Relaxed structures from a DFT study of these cases:
- Ge in place of one Al atom in the top plane of the Al/Ni-terminated NiAl(110) surface
- Ge in place of one Al atom 2.1 Å below the Al/Ni-terminated NiAl(110) surface
- Ge in place of one Al atom 4.2 Å below the Al/Ni-terminated NiAl(110) surface

They can include metastable forms, forms that only their symmetry keeps from distorting, and reference structures, such as a clean host or a free molecule. Many lattices were held, and may come from another functional. Learned potentials proposed many of the starting structures, and made any amorphous part.

A slab (35 Al, 1 Ge and 36 Ni atoms), relaxed in rev-vdW-DF2 with the first 24 atoms held:
72
Lattice="8.6358 0 0 -2.8786 8.1419 0 0 0 23.7" pbc="T T F"
Ni 0 0 5.5
Al 6.237 0.678 5.5
Ni 3.838 1.357 5.5
Al 1.439 2.035 5.5
Ni -0.96 2.714 5.5
Al 5.277 3.392 5.5
Ni 2.879 4.071 5.5
Al 0.48 4.75 5.5
Ni -1.919 5.428 5.5
Al 4.318 6.106 5.5
Ni 1.919 6.785 5.5
Al -0.48 7.463 5.5
Al 4.318 0 7.535
Ni 1.919 0.678 7.535
Al -0.48 1.357 7.535
Ni 5.757 2.035 7.535
Al 3.358 2.714 7.535
Ni 0.959 3.392 7.535
Al -1.439 4.071 7.535
Ni 4.798 4.75 7.535
Al 2.399 5.428 7.535
Ni 0 6.106 7.535
Al -2.399 6.785 7.535
Ni 3.838 7.463 7.535
Ni 0 0.001 9.565
Al 6.237 0.679 9.568
Ni 3.838 1.357 9.566
Al 1.439 2.034 9.568
Ni -0.96 2.713 9.565
Al 5.278 3.391 9.568
Ni 2.879 4.068 9.561
Al 0.48 4.749 9.566
Ni -1.919 5.428 9.564
Al 4.318 6.107 9.566
Ni 1.919 6.788 9.561
Al -0.48 7.464 9.568
Ni 1.926 0.681 11.605
Al -0.48 1.357 11.604
Ni 5.75 2.033 11.605
Al 3.355 2.722 11.604
Ni 0.957 3.389 11.603
Al 7.193 4.067 11.599
Ni 4.798 4.747 11.598
Al 2.399 5.428 11.593
Ni -0.001 6.108 11.599
Al -2.396 6.788 11.598
Ni 3.84 7.467 11.603
Al 1.442 8.134 11.604
Al 6.239 0.672 13.647
Ni 3.838 1.357 13.602
Al 1.437 2.042 13.647
Ni 7.671 2.715 13.625
Al 5.269 3.397 13.646
Ni 2.869 4.094 13.632
Al 0.47 4.746 13.617
Ni -1.919 5.428 13.621
Al 4.326 6.11 13.617
Ni 1.928 6.762 13.633
Al -0.472 7.459 13.646
Ni -2.874 8.141 13.625
Ni 1.919 0.683 15.566
Ni 5.756 2.031 15.566
Ni 0.964 3.432 15.578
Ni 4.758 4.78 15.574
Ni 0.038 6.076 15.575
Ni 3.833 7.423 15.578
Al 4.31 0.02 15.74
Al 3.366 2.694 15.74
Al 7.167 4.069 15.748
Al -2.37 6.787 15.748
Al -0.48 1.357 15.757
Ge 2.398 5.428 15.888

A slab (35 Al, 1 Ge and 36 Ni atoms), relaxed in rev-vdW-DF2 with the first 24 atoms held:
72
Lattice="8.6358 0 0 -2.8786 8.1419 0 0 0 23.7" pbc="T T F"
Ni 0 0 5.5
Al 6.237 0.678 5.5
Ni 3.838 1.357 5.5
Al 1.439 2.035 5.5
Ni -0.96 2.714 5.5
Al 5.277 3.392 5.5
Ni 2.879 4.071 5.5
Al 0.48 4.75 5.5
Ni -1.919 5.428 5.5
Al 4.318 6.106 5.5
Ni 1.919 6.785 5.5
Al -0.48 7.463 5.5
Al 4.318 0 7.535
Ni 1.919 0.678 7.535
Al -0.48 1.357 7.535
Ni 5.757 2.035 7.535
Al 3.358 2.714 7.535
Ni 0.959 3.392 7.535
Al -1.439 4.071 7.535
Ni 4.798 4.75 7.535
Al 2.399 5.428 7.535
Ni 0 6.106 7.535
Al -2.399 6.785 7.535
Ni 3.838 7.463 7.535
Al 6.236 0.683 9.574
Ni 3.836 1.355 9.559
Al 1.435 2.033 9.568
Ni -0.96 2.714 9.557
Al 5.278 3.392 9.568
Ni 2.879 4.071 9.557
Al 0.485 4.752 9.568
Ni -1.917 5.43 9.559
Al 4.319 6.102 9.574
Ni 1.923 6.787 9.565
Al -0.48 7.463 9.573
Ni 5.753 8.14 9.565
Al 4.318 0.003 11.601
Ni 1.917 0.677 11.612
Al -0.481 1.359 11.601
Ni 5.753 2.05 11.62
Al 3.338 2.706 11.576
Ni 0.96 3.393 11.611
Al -1.418 4.079 11.576
Ni 4.802 4.735 11.62
Al 2.4 5.426 11.601
Ni 0.003 6.108 11.612
Al -2.398 6.782 11.601
Ni 3.838 7.463 11.601
Ni 0.006 0.002 13.621
Al 6.247 0.653 13.638
Ni 3.845 1.376 13.622
Al 1.433 2.038 13.646
Ni 7.658 2.726 13.623
Ge 5.278 3.393 13.637
Ni 2.898 4.06 13.623
Al 0.487 4.747 13.646
Ni 6.711 5.409 13.622
Al 4.309 6.132 13.638
Ni 1.914 6.784 13.621
Al -0.479 7.464 13.644
Ni 5.752 2.047 15.542
Ni 4.803 4.738 15.542
Ni 1.915 0.677 15.572
Ni 0.96 3.393 15.577
Ni 0.005 6.109 15.572
Ni 3.839 7.464 15.578
Al 4.317 0.003 15.762
Al 8.153 1.359 15.763
Al 3.335 2.706 15.827
Al -1.414 4.08 15.826
Al 2.403 5.426 15.762
Al -2.397 6.782 15.762

A slab (35 Al, 1 Ge and 36 Ni atoms), relaxed in rev-vdW-DF2 with the first 24 atoms held:
72
Lattice="8.6358 0 0 -2.8786 8.1419 0 0 0 23.7" pbc="T T F"
Ni 0 0 5.5
Al 6.237 0.678 5.5
Ni 3.838 1.357 5.5
Al 1.439 2.035 5.5
Ni -0.96 2.714 5.5
Al 5.277 3.392 5.5
Ni 2.879 4.071 5.5
Al 0.48 4.75 5.5
Ni -1.919 5.428 5.5
Al 4.318 6.106 5.5
Ni 1.919 6.785 5.5
Al -0.48 7.463 5.5
Al 4.318 0 7.535
Ni 1.919 0.678 7.535
Al -0.48 1.357 7.535
Ni 5.757 2.035 7.535
Al 3.358 2.714 7.535
Ni 0.959 3.392 7.535
Al -1.439 4.071 7.535
Ni 4.798 4.75 7.535
Al 2.399 5.428 7.535
Ni 0 6.106 7.535
Al -2.399 6.785 7.535
Ni 3.838 7.463 7.535
Al 1.418 2.026 9.55
Al 5.299 3.402 9.55
Al 6.236 0.678 9.57
Ni 3.836 1.369 9.577
Ni -0.959 2.714 9.565
Ni 2.881 4.059 9.577
Al 0.481 4.75 9.57
Ni -1.915 5.432 9.566
Al 4.317 6.105 9.571
Ni 1.919 6.785 9.559
Al -0.479 7.465 9.57
Ni 5.753 8.137 9.566
Ni 1.927 0.693 11.609
Al 8.15 1.357 11.601
Ni 5.743 2.044 11.609
Ge 3.358 2.714 11.593
Ni 0.973 3.384 11.609
Al -1.433 4.07 11.601
Ni 4.79 4.734 11.609
Al 2.389 5.451 11.6
Ni -0.005 6.106 11.611
Al -2.399 6.785 11.599
Ni 3.842 7.464 11.611
Al 1.449 8.118 11.6
Al 6.234 0.68 13.645
Ni 3.832 1.376 13.6
Ni -0.96 2.714 13.622
Ni 2.884 4.051 13.599
Al 0.482 4.748 13.645
Ni -1.915 5.433 13.618
Al 4.317 6.102 13.644
Ni 1.919 6.785 13.624
Al -0.48 7.468 13.645
Ni 5.752 8.136 13.618
Al 1.414 2.025 13.668
Al 5.302 3.403 13.668
Ni 1.918 0.675 15.579
Ni 5.758 2.034 15.578
Ni 0.958 3.394 15.578
Ni 4.797 4.752 15.579
Ni 0.003 6.109 15.57
Ni 3.834 7.46 15.57
Al 4.316 0.007 15.755
Al 8.151 1.353 15.768
Al 3.357 2.714 15.767
Al -1.436 4.075 15.769
Al 2.399 5.422 15.754
Al 6.236 6.785 15.761
